Relaxed structures from a DFT study of these cases:
- N on Si's site with added H near the interface of HfO2/SiO2 on Si0.75Ge0.25(001) strained to Si
- N on Si's site near the interface of HfO2/SiO2 on Si0.75Ge0.25(001) strained to Si

They can include metastable forms and reference structures, such as a clean host or a free molecule. Learned potentials proposed many of the starting structures, and made any amorphous part.

A periodic cell (Ge22H5Hf33NO130Si99, charge -1, net moment 1 μB), relaxed in r2SCAN:
290
Lattice="10.8885 0 0 0 10.8885 0 1.0626 -0.3853 38.1647" pbc="T T T"
O 2.817 2.823 0.059
O 8.287 8.193 0.102
Si 4.028 3.914 0.229
Si 9.458 9.322 0.205
Si 1.58 1.798 0.338
Si 1.978 7.11 0.314
Si 4.047 9.44 0.295
Si 7.19 7.034 0.405
Si 7.48 1.854 0.511
Si 9.123 3.622 0.499
Si 0.221 8.195 1.515
Ge 2.812 0.114 1.557
Si 5.65 2.837 1.62
Ge 5.571 8.231 1.637
Si 8.497 0.1 1.651
Ge 8.293 5.452 1.737
Si 3.051 5.558 1.653
Ge 0.053 2.807 1.772
Si 4.265 1.444 2.96
Ge 1.536 4.265 3.016
Si 9.784 6.854 2.985
Si 1.496 9.586 2.984
Ge 6.997 9.666 2.987
Si 6.894 4.166 3.136
Si 4.315 6.864 3.124
Si 9.747 1.351 3.188
Si 5.595 0.113 4.384
Ge 2.898 2.793 4.397
Si 8.317 2.78 4.425
Ge 8.376 8.219 4.382
Si 2.893 8.268 4.379
Si 0.237 0.018 4.493
Si 5.637 5.541 4.534
Si 0.177 5.565 4.45
Si 6.961 1.439 5.768
Si 4.258 4.157 5.799
Si 9.692 4.156 5.789
Si 1.551 6.916 5.758
Si 4.26 9.633 5.777
Si 9.717 9.59 5.803
Si 1.539 1.431 5.858
Si 7.009 6.905 5.873
Ge 2.909 5.552 7.147
Si 2.951 0.112 7.201
Ge 8.345 0.097 7.169
Ge 5.598 2.766 7.181
Si 11.015 2.797 7.203
Si 8.37 5.512 7.202
Ge 11.046 8.201 7.178
Si 5.638 8.322 7.197
Si 1.534 4.164 8.498
Si 4.308 6.911 8.527
Si 4.268 1.44 8.643
Si 9.642 1.46 8.648
Ge 6.963 4.168 8.605
Si 9.688 6.857 8.601
Ge 1.531 9.633 8.552
Si 6.984 9.692 8.621
Si 11.027 0.078 9.946
Si 2.947 2.928 9.889
Si 5.547 5.523 9.937
Si 11.094 5.49 9.895
Ge 2.924 8.216 9.944
Si 8.336 8.274 9.925
Si 5.671 0.161 10.082
Ge 8.172 2.717 10.163
Si 1.616 1.454 11.12
Si 9.756 4.122 11.225
Si 6.97 6.887 11.219
Si 1.549 6.819 11.306
Si 4.364 9.557 11.285
Si 4.408 4.062 11.357
Si 9.688 9.586 11.359
Si 6.809 1.404 11.851
Ge 8.625 5.757 12.431
Ge 3.073 0.2 12.508
Ge 11.077 2.66 12.532
Si 2.994 5.495 12.591
Si 11.158 8.255 12.65
Ge 5.66 8.156 12.751
Si 8.339 -0.076 12.9
H 7.043 4.4 13.005
N 5.996 2.038 13.373
Si 1.758 9.623 13.825
Ge 1.62 4.051 13.857
Si 4.553 1.289 14.072
Si 9.842 1.289 14.066
Si 6.65 3.512 14.15
Si 4.213 6.816 14.144
Si 9.872 6.902 14.062
Ge 7.021 9.388 14.407
Si 0.679 0.196 15.244
Si 2.827 2.514 15.151
Si 10.917 5.151 15.177
Si 8.679 2.893 15.263
Si 3.273 8.69 15.346
Si 5.747 5.484 15.355
Si 5.061 10.314 15.46
O 1.813 1.316 15.638
O 7.167 6.299 15.571
Si 8.191 7.587 15.55
O 9.706 4.122 15.685
H 0.732 5.716 16.349
O 3.146 3.291 16.555
O 8.229 2.137 16.659
O 11.251 10.321 16.677
O 2.424 8.581 16.798
O 5.135 5.39 16.881
H 5.284 10.716 16.883
O 8.717 7.813 17.114
Si 1.244 9.338 17.631
O 6.539 3.535 18.037
Si 7.91 2.674 18.14
Si 2.648 3.306 18.087
O 1.124 3.905 18.234
O 10.087 5.839 18.208
Si 5.347 4.605 18.263
Si 9.726 7.411 18.323
O 11.096 8.264 18.27
O 2.7 1.809 18.682
O 9.285 3.396 18.662
O 3.88 4.118 18.805
Si 10.563 4.414 18.814
O 1.926 10.175 18.854
O 7.473 1.475 19.119
O 5.955 5.535 19.451
Si 2.068 0.693 19.647
O 8.99 7.679 19.785
O 0.582 1.251 20.038
O 6.683 10.044 20.139
Si 7.548 0.522 20.401
O 10.782 4.646 20.395
O 9.141 0.223 20.604
O 2.932 0.536 21.009
Si 6.397 5.148 20.957
Si 10.409 1 21.203
O 7.844 4.498 21.237
Si 9.203 7.946 21.369
Hf 6.013 8.763 21.454
O 5.299 4.118 21.603
O 6.388 6.62 21.668
O 10.37 8.913 21.737
O 7.085 1.186 21.795
O 3.266 5.725 21.82
Hf 9.732 4.427 21.975
O 4.16 8.2 22.044
O 10.041 2.376 22.063
O 9.336 6.542 22.236
O 7.864 8.528 22.206
O 2.854 3.112 22.314
Si 3.898 4.329 22.345
O 1.561 7.663 22.301
O 11.068 0.246 22.484
Si 3.025 7.152 22.524
O 5.414 10.237 22.724
Hf 3.142 1.003 22.914
O 11.296 4.785 23.306
Hf 0.7 9.2 23.269
O 2.594 9.925 23.436
Hf 7.587 6.6 23.483
Hf 6.584 0.821 23.677
O 4.9 1.917 23.721
O 1.598 1.786 23.886
O 3.845 4.561 24.006
O 6.473 4.975 23.981
Hf 10.442 1.509 24.104
O 8.864 4.834 24.114
O 8.415 1.951 24.163
O 3.352 7.172 24.201
O 5.886 7.582 24.198
Hf 1.848 3.798 24.328
Hf 4.447 9.163 24.273
O 11.467 7.801 24.81
Hf 10.431 6.007 24.886
O 8.73 7.426 24.939
O 10.637 10.573 24.885
O 6.219 10.123 25.045
Hf 5.041 5.893 25.14
O 3.714 0.308 25.212
Hf 7.507 3.577 25.169
O 11.002 3.039 25.412
O 1.38 5.452 25.624
O 6.578 1.648 25.69
Hf 4.538 2.17 25.856
O 2.717 2.985 26.058
O 5.588 3.983 26.092
Hf 2.157 7.292 26.165
O 3.714 8.747 26.178
O 6.696 6.254 26.482
O 3.76 5.999 26.665
O 8.6 9.75 26.674
O 9.791 5.978 26.763
Hf 6.819 -0.259 26.907
Hf 8.298 7.566 26.933
Hf 10.521 10.399 26.943
O 1.453 0.753 27.005
O 1.281 9.099 27.02
O 7.995 3.74 27.062
Hf 3.02 10.451 27.051
O 9.921 1.43 27.193
Hf 0.939 2.693 27.315
O 4.687 0.879 27.502
O 6.486 8.808 27.712
Hf 6.509 4.901 28.05
O 1.944 6.886 28.224
O 9.974 7.932 28.168
O 7.26 1.121 28.343
O 10.388 3.897 28.354
Hf 8.875 2.478 28.533
O 2.238 3.775 28.475
O 4.901 3.668 28.624
Hf 3.382 5.454 28.654
O 8.025 6.159 28.702
Hf 9.957 5.84 28.905
O 5.224 6.381 29.005
O 2.772 9.705 29.019
O 10.618 10.318 29.029
Hf 0.834 8.497 29.132
Hf 5.591 1.868 29.361
O 0.919 1.853 29.502
Hf 5.757 8.324 29.545
O 7.298 3.457 29.557
O 5.403 10.484 29.82
O 3.72 1.501 30.047
O 11.066 6.927 30.265
O 9.275 1.869 30.427
Hf 2.347 2.962 30.36
O 2.891 5.105 30.537
O 7.376 8.211 30.519
Hf 10.893 0.478 30.741
Hf 3.596 10.357 30.676
O 9.535 4.66 30.883
O 4.394 8.467 31.042
O 0.918 9.353 31.04
O 5.842 2.501 31.391
Hf 7.923 3.239 31.551
O 1.939 0.852 31.754
O 1.044 3.679 31.812
Si 10.567 4.5 32.109
Si 7.705 8.4 32.091
O 3.493 3.376 32.224
O 7.062 4.926 32.218
O 9.166 7.832 32.346
Hf 11.159 7.866 32.304
O 9.874 0.089 32.434
O 2.385 7.207 32.414
O 7.461 9.944 32.477
Hf 2.506 5.179 32.624
Si 4.825 2.598 32.671
O 7.797 1.698 32.774
O 11.227 5.809 32.773
O 6.49 7.585 32.898
O 3.201 9.835 32.853
O 4.254 1.112 33.032
Si 8.402 0.243 33.087
Si 2.739 0.475 33.147
O 4.713 5.94 33.09
Hf 4.045 7.949 33.119
O 9.734 3.592 33.204
Si 6.364 5.933 33.239
O 5.431 3.324 33.998
O 11.18 8.734 34.08
O 1.912 0.787 34.459
O 2.43 5.203 34.582
O 7.176 5.84 34.648
O 8.249 0.076 34.709
Si 9.96 3.445 34.873
O 3.404 7.611 34.968
O 11.49 2.894 35.191
O 8.762 2.52 35.399
O 9.624 4.929 35.403
O 9.243 7.484 35.377
O 3.47 2.555 35.459
Si 5.097 2.813 35.534
Si 10.739 8.157 35.52
Si 1.939 1.973 35.583
Si 8.475 6.075 35.614
Si 2.423 6.456 35.608
Si 7.786 1.252 35.722
O 6.173 1.576 35.66
O 11.801 6.987 35.86
O 5.428 3.817 36.773
O 10.804 9.233 36.76
O 1.841 1.294 37.044
O 2.825 5.899 37.079
O 7.859 6.011 37.11
O 8.109 0.805 37.225
H 5.754 9.626 37.245
H 10.67 3.648 37.33
O 3.992 7.959 37.972

A periodic cell (Ge22H5Hf33NO130Si99), relaxed in r2SCAN:
290
Lattice="10.8885 0 0 0 10.8885 0 1.0626 -0.3853 38.1647" pbc="T T T"
O 2.85 2.766 0.069
O 8.321 8.129 0.122
Si 4.055 3.864 0.212
Si 9.482 9.269 0.193
Si 1.603 1.748 0.321
Si 2.008 7.059 0.285
Si 4.082 9.387 0.267
Si 7.213 6.977 0.397
Si 7.513 1.8 0.474
Si 9.155 3.569 0.475
Ge 2.841 0.056 1.529
Si 0.254 8.138 1.484
Si 8.524 0.05 1.622
Si 5.687 2.774 1.586
Si 3.08 5.506 1.626
Ge 5.597 8.18 1.622
Ge 8.312 5.384 1.725
Ge 0.077 2.753 1.757
Si 4.312 1.379 2.919
Si 9.82 6.788 2.943
Ge 1.57 4.211 2.983
Si 1.531 9.519 2.952
Ge 7.032 9.615 2.955
Si 6.919 4.081 3.118
Si 4.345 6.802 3.097
Si 9.775 1.288 3.161
Ge 2.949 2.737 4.34
Ge 8.417 8.159 4.328
Si 5.63 0.046 4.357
Si 8.351 2.705 4.411
Si 0.214 5.508 4.417
Si 2.919 8.195 4.352
Si 5.657 5.462 4.497
Si 0.268 10.836 4.451
Si 9.742 4.093 5.747
Si 1.574 6.853 5.744
Si 4.294 9.551 5.734
Si 1.602 1.363 5.772
Si 6.996 1.357 5.752
Si 4.265 4.105 5.78
Si 7.056 6.822 5.789
Si 9.759 9.508 5.761
Si 2.97 0.031 7.134
Ge 8.383 -0.015 7.141
Si 0.22 2.729 7.117
Ge 5.625 2.711 7.133
Si 8.431 5.477 7.139
Si 5.667 8.191 7.115
Ge 2.905 5.484 7.162
Ge 11.082 8.143 7.174
Si 4.29 1.353 8.548
Si 9.79 1.354 8.507
Si 1.522 4.099 8.526
Ge 7.023 4.13 8.498
Si 4.32 6.852 8.512
Si 7.029 9.488 8.533
Ge 1.585 9.568 8.538
Si 9.733 6.787 8.596
Si 5.693 -0.011 9.87
Si 11.087 0.011 9.942
Ge 8.389 2.701 9.897
Si 2.942 2.783 9.854
Si 5.643 5.485 9.886
Si 11.084 5.429 9.965
Si 8.363 8.149 9.961
Ge 2.983 8.193 9.971
Si 7.011 1.323 11.235
Si 1.63 1.393 11.182
Si 4.34 4.097 11.205
Si 9.685 4.08 11.307
Si 1.59 6.785 11.311
Si 6.986 6.77 11.306
Si 4.408 9.581 11.31
Si 9.693 9.553 11.338
Ge 3.163 0.243 12.602
Ge 11.074 2.642 12.554
Si 3.041 5.469 12.677
Ge 5.696 8.164 12.745
Si 11.114 8.176 12.692
Si 8.29 0.019 12.791
H 5.689 2.683 12.795
Ge 8.194 5.294 12.754
N 5.73 2.627 13.821
Ge 1.591 4.056 13.88
Si 1.722 9.648 13.853
Si 9.766 1.312 14.07
Si 9.703 6.768 14.052
Si 4.245 6.888 14.181
Si 4.493 1.469 14.343
Ge 7.039 9.503 14.34
Si 6.83 3.896 14.406
Si 10.928 5.185 15.233
Si 0.574 0.18 15.288
Si 2.662 2.531 15.293
Si 8.729 2.92 15.409
Si 3.269 8.762 15.365
Si 5.804 5.734 15.509
Si 5.099 10.375 15.497
Si 8.254 7.795 15.613
O 1.594 1.378 15.748
O 9.845 4.067 15.827
O 7.069 6.705 15.876
H 0.793 5.819 16.335
O 2.999 3.391 16.627
O 11.2 10.24 16.686
O 8.271 2.118 16.765
O 2.464 8.626 16.825
O 5.063 5.491 16.948
H 5.41 10.62 16.937
O 8.889 8.063 17.111
Si 1.271 9.358 17.674
O 6.481 3.574 17.965
Si 7.854 2.73 18.205
Si 2.579 3.399 18.183
O 10.028 5.917 18.17
O 1.057 3.987 18.317
Si 5.313 4.655 18.3
Si 9.772 7.505 18.363
O 11.2 8.264 18.384
O 9.201 3.501 18.725
O 2.675 1.9 18.753
O 1.96 10.263 18.83
O 3.843 4.197 18.852
Si 10.487 4.515 18.857
O 7.377 1.571 19.201
O 5.981 5.54 19.477
Si 2.06 0.748 19.688
O 8.986 7.743 19.794
O 0.558 1.266 20.056
O 6.645 10.088 20.158
Si 7.51 0.561 20.44
O 10.71 4.79 20.423
O 9.111 0.273 20.581
O 2.918 0.561 21.042
Si 6.38 5.178 21.002
Si 10.376 1.031 21.217
O 7.817 4.52 21.294
Si 9.183 7.99 21.389
Hf 5.984 8.806 21.483
O 5.271 4.146 21.619
O 6.368 6.66 21.685
O 10.356 8.951 21.743
O 7.081 1.2 21.85
O 3.24 5.751 21.83
Hf 9.705 4.462 22.02
O 4.134 8.226 22.048
O 10.024 2.416 22.064
O 7.843 8.575 22.219
O 2.838 3.133 22.336
O 9.306 6.585 22.252
O 1.536 7.69 22.316
Si 3.872 4.359 22.363
O 11.016 0.273 22.501
Si 3 7.179 22.535
O 5.371 10.278 22.751
Hf 3.14 1.024 22.954
O 11.284 4.813 23.325
Hf 0.677 9.227 23.288
Hf 7.571 6.639 23.504
O 2.567 9.949 23.456
Hf 6.566 0.839 23.724
O 4.891 1.953 23.76
O 1.578 1.8 23.898
O 3.823 4.596 24.02
O 6.459 5.007 23.985
Hf 10.422 1.529 24.124
O 8.85 4.865 24.127
O 8.399 1.981 24.183
O 3.332 7.202 24.212
O 5.866 7.613 24.21
Hf 1.833 3.816 24.345
Hf 4.421 9.187 24.296
O 11.453 7.821 24.826
Hf 10.42 6.029 24.907
O 10.62 10.59 24.898
O 8.72 7.452 24.96
Hf 5.028 5.917 25.148
O 6.207 10.133 25.067
O 3.705 0.325 25.223
Hf 7.491 3.603 25.178
O 10.989 3.061 25.425
O 1.368 5.471 25.642
O 6.57 1.661 25.724
Hf 4.531 2.191 25.892
O 2.705 2.999 26.067
O 5.575 4.003 26.091
Hf 2.144 7.307 26.175
O 3.704 8.762 26.199
O 6.689 6.259 26.487
O 3.749 6.014 26.673
O 8.587 9.761 26.694
O 9.776 5.984 26.779
Hf 6.8 -0.26 26.933
O 1.441 0.763 27.01
Hf 8.283 7.578 26.953
O 1.266 9.107 27.033
Hf 10.507 10.409 26.953
O 7.985 3.747 27.071
Hf 3.006 10.463 27.069
O 9.912 1.441 27.197
Hf 0.925 2.702 27.322
O 4.68 0.872 27.518
O 6.483 8.794 27.721
Hf 6.497 4.903 28.054
O 1.934 6.893 28.237
O 9.958 7.934 28.188
O 7.257 1.118 28.361
O 10.378 3.901 28.365
Hf 8.865 2.483 28.54
O 2.229 3.777 28.482
O 4.893 3.648 28.608
Hf 3.364 5.458 28.653
O 8.007 6.16 28.714
Hf 9.94 5.841 28.916
O 5.211 6.369 29.011
O 2.755 9.709 29.03
O 10.607 10.322 29.036
Hf 0.82 8.499 29.14
Hf 5.587 1.867 29.364
O 0.913 1.853 29.506
O 7.286 3.457 29.564
Hf 5.754 8.307 29.551
O 5.399 10.463 29.816
O 3.719 1.491 30.057
O 11.057 6.921 30.276
O 9.268 1.87 30.435
Hf 2.346 2.952 30.36
O 2.897 5.095 30.541
O 7.371 8.183 30.527
Hf 10.888 0.476 30.745
Hf 3.598 10.346 30.678
O 9.523 4.655 30.894
O 4.388 8.45 31.047
O 0.904 9.346 31.048
O 5.839 2.49 31.394
Hf 7.916 3.229 31.553
O 1.935 0.841 31.758
O 1.041 3.672 31.808
Si 10.562 4.488 32.111
Si 7.697 8.388 32.096
O 3.487 3.361 32.23
O 7.059 4.916 32.223
Hf 11.15 7.851 32.298
O 9.866 0.077 32.433
O 2.378 7.195 32.416
O 9.157 7.827 32.366
O 7.446 9.937 32.461
Hf 2.498 5.167 32.615
Si 4.819 2.583 32.668
O 7.79 1.689 32.785
O 11.219 5.796 32.782
O 6.484 7.576 32.912
O 3.199 9.82 32.855
O 4.251 1.098 33.038
Si 8.392 0.229 33.073
Si 2.737 0.458 33.145
O 4.709 5.926 33.095
Hf 4.04 7.934 33.116
O 9.739 3.568 33.206
Si 6.359 5.922 33.241
O 5.433 3.304 33.997
O 11.189 8.707 34.087
O 1.913 0.763 34.463
O 2.424 5.17 34.577
O 8.246 0.042 34.696
O 7.172 5.82 34.653
Si 9.964 3.416 34.868
O 3.4 7.586 34.972
O 11.493 2.868 35.203
O 8.774 2.486 35.409
O 9.626 4.895 35.409
O 9.248 7.452 35.39
O 3.476 2.53 35.473
Si 5.103 2.783 35.523
Si 10.747 8.12 35.515
Si 1.944 1.949 35.579
Si 8.478 6.043 35.607
Si 2.424 6.423 35.595
Si 7.791 1.219 35.705
O 6.179 1.548 35.662
O 11.806 6.954 35.879
O 5.441 3.784 36.769
O 10.809 9.199 36.76
O 1.852 1.26 37.042
O 2.84 5.849 37.062
O 7.867 5.967 37.11
O 8.12 0.75 37.206
H 5.8 9.572 37.225
H 10.718 3.628 37.325
O 4.031 7.904 37.956

A periodic cell (Ge22H5Hf33NO130Si99), relaxed in r2SCAN:
290
Lattice="10.8885 0 0 0 10.8885 0 1.0626 -0.3853 38.1647" pbc="T T T"
O 2.809 2.814 0.093
O 8.279 8.178 0.136
Si 4.023 3.902 0.234
Si 9.453 9.305 0.21
Si 1.57 1.787 0.342
Si 1.972 7.095 0.311
Si 4.037 9.432 0.3
Si 7.179 7.017 0.41
Si 7.474 1.838 0.511
Si 9.112 3.609 0.507
Si 0.213 8.176 1.518
Ge 2.799 0.102 1.564
Si 5.642 2.821 1.626
Ge 5.56 8.217 1.64
Si 8.491 0.085 1.653
Si 3.044 5.546 1.657
Ge 10.927 2.79 1.779
Ge 8.272 5.431 1.751
Si 4.255 1.43 2.962
Ge 1.524 4.253 3.012
Si 9.77 6.835 2.981
Si 1.484 9.569 2.988
Ge 6.987 9.652 2.986
Si 4.303 6.852 3.128
Si 9.736 1.335 3.194
Si 6.875 4.143 3.154
Si 5.585 0.098 4.382
Ge 2.883 2.78 4.391
Si 8.3 2.753 4.436
Si 0.16 5.547 4.446
Ge 8.364 8.201 4.377
Si 2.881 8.252 4.383
Si 0.225 -0.002 4.498
Si 5.615 5.529 4.545
Si 6.95 1.404 5.783
Si 4.229 4.144 5.805
Si 9.674 4.14 5.784
Si 1.528 6.899 5.754
Si 4.249 9.624 5.772
Si 9.704 9.562 5.802
Si 1.532 1.416 5.854
Si 6.997 6.894 5.873
Ge 8.327 0.04 7.185
Si 2.943 0.099 7.201
Ge 5.584 2.752 7.17
Si 10.986 2.768 7.19
Ge 2.864 5.529 7.154
Si 8.362 5.502 7.2
Ge 11.037 8.185 7.183
Si 5.627 8.32 7.191
Si 1.455 4.155 8.502
Si 4.264 6.928 8.49
Ge 1.526 9.621 8.55
Si 4.279 1.421 8.638
Si 9.639 1.411 8.631
Ge 6.959 4.14 8.59
Si 9.677 6.844 8.605
Si 6.974 9.64 8.665
Si 2.85 2.851 9.83
Si 11.044 5.48 9.939
Si 5.578 5.592 9.855
Si 11.02 0.044 9.953
Ge 2.92 8.226 9.953
Si 8.327 8.208 9.98
Si 5.683 0.161 10.106
Ge 8.209 2.696 10.122
Si 1.594 1.412 11.156
Si 4.137 4.313 11.151
Si 9.698 4.105 11.28
Si 1.511 6.843 11.298
Si 6.962 6.801 11.296
Si 4.371 9.56 11.295
Si 9.687 9.556 11.37
Si 6.924 1.403 11.841
H 5.017 3.424 11.938
Ge 3.098 0.197 12.541
Ge 11.073 2.66 12.544
Ge 8.226 5.317 12.686
Si 2.911 5.594 12.679
Si 11.083 8.184 12.677
Ge 5.681 8.171 12.753
Si 8.397 -0.091 12.928
N 6.121 2.22 13.277
Si 1.742 9.572 13.834
Ge 1.61 4.044 13.881
Si 4.678 1.408 14.031
Si 9.729 6.738 14.014
Si 9.892 1.28 14.107
Si 6.898 3.681 14.093
Si 4.253 6.863 14.178
Ge 7.057 9.396 14.414
Si 2.888 2.537 15.14
Si 10.924 5.149 15.216
Si 0.741 0.184 15.262
Si 8.751 2.866 15.344
Si 5.795 5.515 15.357
Si 3.318 8.745 15.36
Si 5.115 10.395 15.424
O 1.944 1.262 15.553
Si 8.229 7.611 15.588
O 7.15 6.379 15.693
O 9.791 4.072 15.788
H 0.76 5.806 16.325
O 3.143 3.289 16.556
O 8.26 2.092 16.701
O 11.332 10.356 16.714
H 5.343 -0.089 16.843
O 5.128 5.319 16.841
O 2.506 8.63 16.819
O 8.811 7.87 17.11
Si 1.312 9.356 17.672
O 6.561 3.526 18.005
Si 2.656 3.305 18.098
Si 7.924 2.666 18.175
O 1.135 3.912 18.227
O 10.115 5.848 18.196
Si 5.365 4.586 18.256
Si 9.788 7.426 18.339
O 11.173 8.257 18.27
O 2.708 1.805 18.677
O 9.296 3.406 18.67
O 3.897 4.111 18.799
Si 10.577 4.423 18.827
O 1.98 10.176 18.9
O 7.463 1.491 19.159
O 5.979 5.524 19.429
Si 2.102 0.705 19.683
O 9.038 7.697 19.782
O 0.609 1.253 20.054
O 6.697 10.044 20.15
Si 7.566 0.515 20.428
O 10.8 4.659 20.4
O 9.166 0.23 20.588
O 2.975 0.561 21.031
Si 6.413 5.157 20.95
Si 10.425 1.005 21.213
O 7.861 4.504 21.225
Si 9.226 7.957 21.376
Hf 6.022 8.774 21.479
O 5.312 4.132 21.595
O 6.406 6.632 21.651
O 10.392 8.924 21.741
O 7.122 1.171 21.827
O 3.279 5.732 21.823
Hf 9.745 4.432 21.988
O 4.167 8.207 22.035
O 10.052 2.383 22.063
O 9.351 6.547 22.23
O 7.886 8.536 22.207
O 2.877 3.118 22.328
O 1.571 7.668 22.311
Si 3.916 4.34 22.353
O 11.075 0.252 22.496
Si 3.037 7.16 22.529
O 5.417 10.252 22.743
Hf 3.171 1.013 22.948
O 11.312 4.789 23.309
Hf 0.715 9.207 23.282
O 2.607 9.931 23.446
Hf 7.604 6.609 23.482
Hf 6.6 0.823 23.708
O 4.926 1.934 23.744
O 1.611 1.793 23.894
O 3.862 4.576 24.011
O 6.49 4.987 23.981
Hf 10.456 1.516 24.116
O 8.88 4.838 24.108
O 8.43 1.96 24.177
O 3.368 7.185 24.205
O 5.901 7.594 24.185
Hf 1.867 3.806 24.336
Hf 4.456 9.171 24.288
O 11.479 7.804 24.82
Hf 10.446 6.008 24.894
O 8.743 7.426 24.942
O 10.652 10.579 24.895
Hf 5.058 5.905 25.144
O 6.232 10.124 25.063
O 3.729 0.319 25.218
Hf 7.522 3.585 25.175
O 11.017 3.049 25.419
O 1.396 5.458 25.629
O 6.598 1.651 25.713
Hf 4.557 2.18 25.882
O 2.733 2.991 26.064
O 5.604 3.993 26.091
Hf 2.171 7.296 26.173
O 3.728 8.753 26.189
O 6.709 6.26 26.485
O 3.775 6.004 26.669
O 8.615 9.75 26.682
O 9.802 5.977 26.768
Hf 6.833 -0.262 26.927
Hf 8.311 7.568 26.94
O 1.466 0.758 27.012
O 1.293 9.102 27.028
Hf 10.534 10.403 26.951
O 8.009 3.743 27.069
Hf 3.031 10.456 27.062
O 9.933 1.435 27.199
Hf 0.949 2.697 27.32
O 4.7 0.875 27.515
O 6.505 8.802 27.725
Hf 6.519 4.901 28.052
O 1.955 6.885 28.232
O 9.986 7.929 28.177
O 7.274 1.118 28.359
O 10.4 3.898 28.364
Hf 8.886 2.48 28.542
O 2.25 3.772 28.483
O 4.913 3.656 28.614
Hf 3.39 5.453 28.657
O 8.034 6.159 28.706
Hf 9.966 5.84 28.912
O 5.234 6.374 29.012
O 2.78 9.705 29.027
O 10.627 10.317 29.036
Hf 0.844 8.497 29.14
Hf 5.603 1.867 29.369
O 0.927 1.852 29.511
O 7.305 3.456 29.565
Hf 5.769 8.316 29.553
O 5.413 10.475 29.826
O 3.732 1.498 30.059
O 11.074 6.927 30.276
O 9.282 1.868 30.438
Hf 2.356 2.957 30.367
O 2.905 5.102 30.543
O 7.385 8.2 30.532
Hf 10.9 0.476 30.749
Hf 3.607 10.352 30.682
O 9.54 4.657 30.895
O 0.925 9.351 31.049
O 4.404 8.461 31.053
O 5.851 2.498 31.402
Hf 7.929 3.236 31.557
O 1.947 0.85 31.764
O 1.052 3.679 31.818
Si 10.575 4.497 32.117
Si 7.711 8.396 32.102
O 3.499 3.372 32.234
O 7.07 4.92 32.231
Hf 11.164 7.862 32.306
O 9.881 0.085 32.443
O 2.391 7.205 32.424
O 9.171 7.831 32.365
O 7.464 9.942 32.484
Hf 2.512 5.177 32.624
Si 4.831 2.595 32.678
O 7.805 1.698 32.79
O 11.233 5.807 32.784
O 6.496 7.582 32.913
O 3.211 9.832 32.864
Si 8.408 0.239 33.09
O 4.261 1.112 33.051
O 4.718 5.936 33.099
Hf 4.051 7.945 33.123
Si 2.747 0.471 33.154
O 9.746 3.586 33.216
Si 6.368 5.929 33.246
O 5.433 3.322 34.01
O 11.188 8.723 34.094
O 1.918 0.781 34.469
O 2.432 5.191 34.588
O 8.255 0.067 34.716
O 7.176 5.832 34.661
Si 9.965 3.438 34.88
O 3.411 7.603 34.98
O 11.493 2.888 35.213
O 8.772 2.511 35.418
O 9.627 4.917 35.421
O 9.247 7.472 35.399
O 3.474 2.545 35.486
Si 5.1 2.804 35.538
Si 10.745 8.142 35.526
Si 1.942 1.966 35.589
Si 8.477 6.063 35.619
Si 2.429 6.445 35.608
Si 7.791 1.244 35.722
O 6.179 1.571 35.673
O 11.809 6.978 35.884
O 5.426 3.802 36.789
O 10.799 9.217 36.775
O 1.838 1.284 37.054
O 2.832 5.882 37.083
O 7.857 5.995 37.12
O 8.105 0.791 37.232
H 10.67 3.653 37.349
H 5.747 9.624 37.257
O 3.979 7.954 37.989
